Relaxed structures: Mg2MnNi3

Films of Mg2MnNi3 with (10-10) faces were cut to different thicknesses. Each has the bulk's composition, and bare surfaces. Indices refer to the conventional cell of the ordered crystal (P63/mmc). The in-plane lattice was held at the bulk's, and all atoms relaxed.

The (10-10) surface of Mg2MnNi3 (P63/mmc), 4.2 Å film, spin-polarized, relaxed in PBEsol:
12
Lattice="4.8709 0 0 0 7.6697 0 0 0 15.8948" pbc="T T F"
Mg 0 0.401 6.507
Ni 2.435 1.917 6.502
Mg 0 3.434 6.507
Ni 1.14 5.752 7.412
Ni 3.731 5.752 7.412
Mn 2.435 0 7.947
Mn 2.435 3.835 7.947
Ni 1.14 1.917 8.483
Ni 3.731 1.917 8.483
Mg 0 4.236 9.388
Ni 2.435 5.752 9.393
Mg 0 7.269 9.388

The (10-10) surface of Mg2MnNi3 (P63/mmc), 4.2 Å film, spin-polarized, relaxed in r2SCAN:
12
Lattice="4.914 0 0 0 7.7492 0 0 0 15.8948" pbc="T T F"
Mg 0 0.398 6.489
Ni 2.457 1.937 6.473
Mg 0 3.477 6.489
Ni 1.127 5.812 7.451
Ni 3.787 5.812 7.451
Mn 2.457 0 7.947
Mn 2.457 3.875 7.947
Ni 1.127 1.937 8.444
Ni 3.787 1.937 8.444
Mg 0 4.272 9.406
Ni 2.457 5.812 9.422
Mg 0 7.352 9.406

The (10-10) surface of Mg2MnNi3 (P63/mmc), 8.4 Å film, spin-polarized, relaxed in PBEsol:
24
Lattice="4.8709 0 0 0 7.6697 0 0 0 20.1131" pbc="T T F"
Mg 0 0.423 6.544
Ni 2.435 1.917 6.547
Mg 0 3.412 6.544
Ni 1.15 5.752 7.371
Ni 3.721 5.752 7.371
Mn 2.435 3.841 7.898
Mn 2.435 7.663 7.898
Ni 1.176 1.917 8.632
Ni 3.695 1.917 8.632
Mg 0 4.337 9.387
Ni 2.435 5.752 9.435
Mg 0 7.168 9.387
Mg 2.435 0.502 10.726
Ni 0 1.917 10.678
Mg 2.435 3.333 10.726
Ni 1.259 5.752 11.481
Ni 3.612 5.752 11.481
Mn 0 0.006 12.215
Mn 0 3.828 12.215
Ni 1.285 1.917 12.742
Ni 3.586 1.917 12.742
Mg 2.435 4.258 13.569
Ni 0 5.752 13.566
Mg 2.435 7.247 13.569

The (10-10) surface of Mg2MnNi3 (P63/mmc), 8.4 Å film, spin-polarized, relaxed in r2SCAN:
24
Lattice="4.914 0 0 0 7.7492 0 0 0 20.1131" pbc="T T F"
Mg 0 0.44 6.526
Ni 2.457 1.937 6.513
Mg 0 3.435 6.526
Ni 1.137 5.812 7.354
Ni 3.777 5.812 7.354
Mn 2.457 3.89 7.872
Mn 2.457 7.733 7.872
Ni 1.181 1.937 8.62
Ni 3.733 1.937 8.62
Mg 0 4.39 9.388
Ni 2.457 5.812 9.443
Mg 0 7.234 9.388
Mg 2.457 0.515 10.725
Ni 0 1.937 10.671
Mg 2.457 3.36 10.725
Ni 1.276 5.812 11.493
Ni 3.638 5.812 11.493
Mn 0 0.016 12.241
Mn 0 3.859 12.241
Ni 1.32 1.937 12.759
Ni 3.594 1.937 12.759
Mg 2.457 4.315 13.587
Ni 0 5.812 13.6
Mg 2.457 7.309 13.587

The (10-10) surface of Mg2MnNi3 (P63/mmc), 12.7 Å film, spin-polarized, relaxed in PBEsol:
36
Lattice="4.8709 0 0 0 7.6697 0 0 0 24.3314" pbc="T T F"
Mg 0 0.429 6.546
Mg 0 3.406 6.546
Ni 2.435 1.917 6.556
Ni 1.152 5.752 7.351
Ni 3.719 5.752 7.351
Mn 2.435 3.841 7.905
Mn 2.435 7.664 7.905
Ni 1.179 1.917 8.65
Ni 3.692 1.917 8.65
Mg 0 4.335 9.374
Ni 2.435 5.752 9.421
Mg 0 7.17 9.374
Mg 2.435 0.51 10.75
Ni 0 1.917 10.706
Mg 2.435 3.325 10.75
Ni 1.257 5.752 11.46
Ni 3.614 5.752 11.46
Mn 0 0 12.166
Mn 0 3.835 12.166
Ni 1.257 1.917 12.872
Ni 3.614 1.917 12.872
Mg 2.435 4.344 13.581
Ni 0 5.752 13.626
Mg 2.435 7.16 13.581
Ni 2.435 1.917 14.91
Mg 0 0.5 14.957
Mg 0 3.335 14.957
Ni 1.179 5.752 15.682
Ni 3.692 5.752 15.682
Mn 2.435 0.006 16.426
Mn 2.435 3.829 16.426
Ni 1.152 1.917 16.981
Ni 3.719 1.917 16.981
Mg 0 4.264 17.786
Ni 2.435 5.752 17.775
Mg 0 7.241 17.786

The (10-10) surface of Mg2MnNi3 (P63/mmc), 12.7 Å film, spin-polarized, relaxed in r2SCAN:
36
Lattice="4.914 0 0 0 7.7492 0 0 0 24.3314" pbc="T T F"
Mg 0 0.446 6.506
Ni 2.457 1.937 6.504
Mg 0 3.428 6.506
Ni 1.14 5.812 7.31
Ni 3.774 5.812 7.31
Mn 2.457 3.891 7.865
Mn 2.457 7.733 7.865
Ni 1.182 1.937 8.613
Ni 3.732 1.937 8.613
Mg 0 4.388 9.355
Ni 2.457 5.812 9.409
Mg 0 7.236 9.355
Mg 2.457 0.525 10.736
Ni 0 1.937 10.669
Mg 2.457 3.349 10.736
Ni 1.28 5.812 11.45
Ni 3.634 5.812 11.45
Mn 0 0 12.166
Mn 0 3.875 12.166
Ni 1.28 1.937 12.882
Ni 3.634 1.937 12.882
Mg 2.457 4.4 13.596
Mg 2.457 7.224 13.596
Ni 0 5.812 13.662
Ni 2.457 1.937 14.923
Mg 0 0.514 14.977
Mg 0 3.361 14.977
Ni 1.182 5.812 15.718
Ni 3.732 5.812 15.718
Mn 2.457 0.016 16.467
Mn 2.457 3.859 16.467
Ni 1.14 1.937 17.021
Ni 3.774 1.937 17.021
Mg 0 4.321 17.825
Ni 2.457 5.812 17.828
Mg 0 7.303 17.825
